Relaxed structures: Pm-3m Ti3AlN(100) on Fm-3m BaS(100)

5 cells of Ti3AlN(100) on 4 of BaS(100), with [02-1] along [011]; the film is strained by −1.7% and −1.7% in the plane and +2.0% along its normal. The learned potential PET-MAD placed the film on the substrate, for up to three pairs of terminations. DFT then relaxed up to 6 Å on each side of the interface, with the rest of the substrate held and the rest of the film rigid, and the same atoms of each slab alone.

The interface (15 Al, 24 Ba, 15 N, 24 S and 45 Ti atoms), relaxed in r2SCAN+rVV10:
123
Lattice="9.034 0 0 0 9.034 0 0 0 43.2" pbc="T T F"
S 0.002 0.002 6.969
S 4.519 0.002 6.969
Ba 2.262 2.259 6.963
Ba 6.779 2.259 6.963
S 0.002 4.519 6.969
S 4.519 4.519 6.969
Ba 2.262 6.776 6.963
Ba 6.779 6.776 6.963
Ba 0.004 0.004 10.103
Ba 4.521 0.004 10.103
S 2.26 2.264 10.095
S 6.777 2.264 10.095
Ba 0.004 4.521 10.103
Ba 4.521 4.521 10.103
S 2.26 6.781 10.095
S 6.777 6.781 10.095
S 0 0 13.312
S 4.517 0 13.312
Ba 2.259 2.259 13.312
Ba 6.775 2.259 13.312
S 0 4.517 13.312
S 4.517 4.517 13.312
Ba 2.259 6.775 13.312
Ba 6.775 6.775 13.312
Ba 0 0 16.506
Ba 4.517 0 16.506
S 2.259 2.259 16.506
S 6.775 2.259 16.506
Ba 0 4.517 16.506
Ba 4.517 4.517 16.506
S 2.259 6.775 16.506
S 6.775 6.775 16.506
Ba 2.255 2.258 19.639
Ba 6.773 6.775 19.584
Ba 6.772 2.257 19.747
S 8.992 4.549 19.721
S 4.546 4.555 19.72
Ba 2.254 6.775 19.747
S 4.551 9 19.72
S 8.998 8.996 19.722
S 2.255 2.258 22.628
Ba 4.391 0.002 22.939
Ba 9.033 0.118 22.943
S 6.767 2.255 22.889
Ba 4.506 4.399 22.936
Ba 0.111 4.51 22.941
S 2.249 6.773 22.889
S 6.764 6.771 24.254
Ti 6.763 2.252 25.49
Ti 2.246 6.768 25.49
N 7.68 0.487 25.715
N 5.845 4.018 25.712
N 0.48 5.851 25.715
N 4.011 7.686 25.713
N 2.243 2.251 25.815
Ti 3.075 0.444 26.107
Ti 0.437 1.42 26.116
Ti 4.051 3.084 26.099
Ti 1.411 4.058 26.108
Ti 7.688 4.981 26.093
Ti 4.977 5.844 26.089
Ti 8.55 7.695 26.093
Ti 5.837 8.555 26.089
Ti 7.622 0.57 27.937
Ti 5.891 3.931 27.936
Ti 0.567 5.905 27.937
Ti 3.928 7.635 27.936
Al 4.94 1.307 27.967
Ti 2.254 2.257 28.015
Al 8.581 3.197 27.971
Al 3.191 4.95 27.968
Al 6.762 6.769 27.989
Al 1.301 8.591 27.971
Ti 3.082 0.408 30.028
N 7.652 0.45 30.036
Ti 0.398 1.419 30.023
Ti 4.089 3.089 30.032
Ti 1.411 4.099 30.028
N 5.87 4.055 30.035
Ti 7.688 4.947 29.978
Ti 4.941 5.843 29.982
N 0.442 5.878 30.035
N 4.046 7.66 30.035
Ti 8.582 7.696 29.979
Ti 5.835 8.588 29.982
N 2.243 2.252 30.081
Ti 6.757 2.251 30.062
Ti 2.245 6.77 30.062
Ti 7.664 0.446 32.134
Al 4.954 1.349 32.109
Ti 2.244 2.252 32.134
Al 8.568 3.155 32.109
Ti 5.857 4.059 32.134
Al 3.148 4.962 32.109
Ti 0.437 5.866 32.134
Al 6.761 6.769 32.109
Ti 4.051 7.673 32.134
Al 1.341 8.576 32.109
Ti 3.146 0.447 34.213
N 7.664 0.447 34.215
Ti 0.435 1.349 34.215
N 2.243 2.253 34.215
Ti 6.759 2.254 34.213
Ti 4.049 3.155 34.215
Ti 1.339 4.061 34.213
N 5.857 4.06 34.215
Ti 7.663 4.962 34.215
N 0.436 5.867 34.215
Ti 4.953 5.867 34.213
Ti 2.242 6.769 34.215
N 4.05 7.674 34.215
Ti 8.566 7.674 34.213
Ti 5.856 8.576 34.215
Al 4.954 1.351 36.215
Al 8.568 3.158 36.215
Al 3.147 4.965 36.215
Al 6.761 6.772 36.215
Al 1.34 8.579 36.215
Ti 7.661 0.446 36.259
Ti 2.24 2.253 36.259
Ti 5.854 4.06 36.259
Ti 0.434 5.867 36.259
Ti 4.047 7.674 36.259

The strained slab of Pm-3m Ti3AlN(100) alone (15 Al, 15 N and 45 Ti atoms), relaxed in r2SCAN+rVV10:
75
Lattice="9.034 0 0 0 9.034 0 0 0 24" pbc="T T F"
N 7.665 0.444 6.704
N 2.245 2.251 6.703
N 5.858 4.057 6.704
N 0.438 5.864 6.704
N 4.052 7.671 6.704
Ti 3.148 0.444 7.02
Ti 0.438 1.347 7.021
Ti 6.762 2.251 7.02
Ti 4.051 3.154 7.021
Ti 1.341 4.058 7.02
Ti 7.665 4.961 7.021
Ti 4.955 5.864 7.021
Ti 2.244 6.768 7.021
Ti 8.569 7.671 7.021
Ti 5.858 8.575 7.021
Ti 7.665 0.445 8.947
Al 4.955 1.347 8.929
Ti 2.245 2.251 8.947
Al 8.568 3.154 8.929
Ti 5.858 4.057 8.947
Al 3.148 4.961 8.929
Ti 0.438 5.864 8.947
Al 6.761 6.768 8.93
Ti 4.051 7.672 8.947
Al 1.341 8.575 8.929
Ti 3.149 0.444 11.041
N 7.665 0.444 11.042
Ti 0.438 1.347 11.04
N 2.245 2.251 11.041
Ti 6.762 2.251 11.04
Ti 4.052 3.154 11.04
Ti 1.342 4.058 11.041
N 5.858 4.057 11.042
Ti 7.665 4.96 11.039
N 0.438 5.864 11.042
Ti 4.955 5.864 11.04
Ti 2.245 6.768 11.04
N 4.051 7.671 11.042
Ti 8.569 7.671 11.04
Ti 5.858 8.575 11.039
Ti 7.666 0.444 13.146
Al 4.956 1.347 13.121
Ti 2.246 2.251 13.146
Al 8.57 3.154 13.121
Ti 5.859 4.057 13.146
Al 3.15 4.96 13.121
Ti 0.439 5.864 13.146
Al 6.763 6.767 13.121
Ti 4.053 7.671 13.146
Al 1.343 8.574 13.121
Ti 3.148 0.445 15.225
N 7.666 0.445 15.227
Ti 0.437 1.347 15.227
N 2.245 2.252 15.227
Ti 6.761 2.252 15.225
Ti 4.051 3.153 15.227
Ti 1.341 4.059 15.225
N 5.859 4.058 15.227
Ti 7.665 4.96 15.227
N 0.438 5.865 15.227
Ti 4.955 5.865 15.225
Ti 2.244 6.767 15.227
N 4.052 7.672 15.227
Ti 8.568 7.672 15.225
Ti 5.858 8.574 15.227
Al 4.956 1.35 17.227
Al 8.57 3.156 17.227
Al 3.149 4.963 17.227
Al 6.763 6.77 17.227
Al 1.342 8.577 17.227
Ti 7.663 0.445 17.271
Ti 2.243 2.251 17.271
Ti 5.856 4.058 17.271
Ti 0.436 5.865 17.271
Ti 4.049 7.672 17.271

The interface (15 Al, 24 Ba, 15 N, 24 S and 45 Ti atoms), relaxed in r2SCAN+rVV10:
123
Lattice="9.034 0 0 0 9.034 0 0 0 43.2" pbc="T T F"
S 0.002 0.002 6.97
S 4.519 0.002 6.97
Ba 2.262 2.259 6.964
Ba 6.779 2.259 6.964
S 0.002 4.519 6.97
S 4.519 4.519 6.97
Ba 2.262 6.776 6.964
Ba 6.779 6.776 6.964
Ba 0.004 0.004 10.104
Ba 4.521 0.004 10.104
S 2.26 2.264 10.095
S 6.777 2.264 10.095
Ba 0.004 4.521 10.104
Ba 4.521 4.521 10.104
S 2.26 6.781 10.095
S 6.777 6.781 10.095
S 0 0 13.312
S 4.517 0 13.312
Ba 2.259 2.259 13.312
Ba 6.775 2.259 13.312
S 0 4.517 13.312
S 4.517 4.517 13.312
Ba 2.259 6.775 13.312
Ba 6.775 6.775 13.312
Ba 0 0 16.506
Ba 4.517 0 16.506
S 2.259 2.259 16.506
S 6.775 2.259 16.506
Ba 0 4.517 16.506
Ba 4.517 4.517 16.506
S 2.259 6.775 16.506
S 6.775 6.775 16.506
Ba 2.261 2.252 19.701
Ba 6.777 2.252 19.7
S 0.001 4.513 19.681
S 4.518 4.51 19.685
Ba 2.261 6.768 19.71
Ba 6.777 6.768 19.699
S 0.003 9.027 19.68
S 4.521 9.025 19.684
Ba 0.032 0.082 22.801
Ba 4.49 4.405 22.81
Ba 8.945 4.531 22.803
Ba 4.62 8.992 22.807
S 6.781 2.241 22.869
S 2.261 6.763 22.925
S 2.258 2.248 23.219
S 6.782 6.759 23.244
Al 2.273 6.739 25.493
Ti 6.788 2.223 25.568
Ti 3.09 0.693 25.703
Ti 1.458 3.745 25.697
Ti 5.266 5.928 25.697
Ti 8.312 7.557 25.695
Al 0.347 1.276 25.907
Al 4.199 3.162 25.908
Al 7.734 4.811 25.907
Al 5.846 8.668 25.908
N 3.173 0.409 27.744
N 6.791 2.219 27.72
N 1.373 4.03 27.741
Ti 3.161 4.972 27.671
Ti 0.507 5.848 27.671
N 4.979 5.836 27.741
Ti 4.04 7.626 27.672
N 8.6 7.636 27.739
Ti 1.384 8.501 27.673
Ti 7.683 0.413 27.849
Ti 2.272 2.219 27.774
Ti 8.597 3.112 27.848
Ti 5.899 4.027 27.847
Ti 6.789 6.737 27.771
Ti 4.983 1.329 27.851
Ti 3.159 0.348 29.831
Ti 1.388 4.091 29.83
Ti 4.92 5.85 29.83
Al 2.273 6.736 29.817
Ti 8.661 7.62 29.829
Al 0.477 1.309 29.855
Ti 6.79 2.22 29.852
Al 4.069 3.13 29.855
Al 7.7 4.941 29.854
Al 5.88 8.532 29.855
N 3.176 0.412 31.931
Ti 7.694 0.414 31.943
Ti 4.982 1.315 31.943
Ti 2.274 2.22 31.943
N 6.789 2.219 31.931
Ti 8.596 3.121 31.943
N 1.369 4.026 31.931
Ti 5.887 4.027 31.943
Ti 3.175 4.928 31.943
Ti 0.467 5.834 31.943
N 4.983 5.833 31.931
Ti 6.789 6.735 31.943
Ti 4.08 7.641 31.943
N 8.596 7.64 31.931
Ti 1.369 8.542 31.943
Ti 3.176 0.414 34.027
Al 0.468 1.316 34.032
Ti 6.79 2.22 34.027
Al 4.081 3.123 34.032
Ti 1.369 4.027 34.027
Al 7.695 4.929 34.032
Ti 4.983 5.834 34.027
Al 2.275 6.736 34.032
Ti 8.597 7.641 34.027
Al 5.888 8.543 34.032
Ti 7.693 0.412 35.928
Ti 4.982 1.316 35.931
Ti 2.272 2.218 35.928
Ti 8.596 3.123 35.931
Ti 5.886 4.025 35.928
Ti 3.175 4.929 35.931
Ti 0.466 5.832 35.928
Ti 6.789 6.736 35.931
Ti 4.079 7.639 35.928
Ti 1.369 8.543 35.931
N 3.177 0.412 36.27
N 6.791 2.219 36.27
N 1.37 4.025 36.27
N 4.984 5.832 36.27
N 8.597 7.639 36.27

The strained slab of Pm-3m Ti3AlN(100) alone (15 Al, 15 N and 45 Ti atoms), relaxed in r2SCAN+rVV10:
75
Lattice="9.034 0 0 0 9.034 0 0 0 24" pbc="T T F"
Ti 3.177 0.409 6.707
Al 0.466 1.312 6.712
Ti 6.79 2.216 6.707
Al 4.08 3.119 6.712
Ti 1.37 4.022 6.706
Al 7.693 4.926 6.712
Ti 4.983 5.829 6.707
Al 2.273 6.732 6.712
Ti 8.597 7.636 6.706
Al 5.887 8.539 6.712
N 3.176 0.409 8.74
N 6.79 2.215 8.74
N 1.369 4.022 8.74
N 4.983 5.829 8.74
N 8.597 7.636 8.74
Ti 7.694 0.409 8.773
Ti 4.983 1.312 8.774
Ti 2.273 2.215 8.773
Ti 8.597 3.119 8.773
Ti 5.887 4.022 8.773
Ti 3.176 4.926 8.773
Ti 0.466 5.829 8.773
Ti 6.79 6.733 8.773
Ti 4.08 7.636 8.773
Ti 1.369 8.539 8.773
Ti 3.176 0.408 10.837
Al 0.466 1.312 10.837
Ti 6.79 2.216 10.837
Al 4.079 3.119 10.837
Ti 1.369 4.023 10.837
Al 7.693 4.926 10.837
Ti 4.983 5.829 10.837
Al 2.273 6.732 10.837
Ti 8.597 7.636 10.837
Al 5.886 8.539 10.837
N 3.175 0.409 12.933
Ti 7.693 0.41 12.945
Ti 4.982 1.311 12.944
Ti 2.273 2.217 12.945
N 6.789 2.216 12.933
Ti 8.595 3.118 12.944
N 1.368 4.022 12.933
Ti 5.887 4.024 12.945
Ti 3.175 4.924 12.944
Ti 0.466 5.83 12.945
N 4.982 5.829 12.933
Ti 6.788 6.731 12.944
Ti 4.08 7.637 12.945
N 8.596 7.636 12.933
Ti 1.368 8.538 12.944
Ti 3.176 0.41 15.029
Al 0.467 1.312 15.034
Ti 6.789 2.217 15.029
Al 4.081 3.119 15.034
Ti 1.369 4.024 15.029
Al 7.694 4.926 15.034
Ti 4.982 5.83 15.029
Al 2.274 6.732 15.034
Ti 8.596 7.637 15.029
Al 5.888 8.539 15.034
Ti 7.692 0.408 16.93
Ti 4.982 1.312 16.933
Ti 2.272 2.215 16.93
Ti 8.595 3.119 16.933
Ti 5.885 4.021 16.93
Ti 3.175 4.926 16.933
Ti 0.465 5.828 16.93
Ti 6.788 6.732 16.933
Ti 4.079 7.635 16.93
Ti 1.368 8.539 16.933
N 3.176 0.408 17.272
N 6.79 2.215 17.272
N 1.37 4.022 17.272
N 4.983 5.828 17.272
N 8.597 7.635 17.272
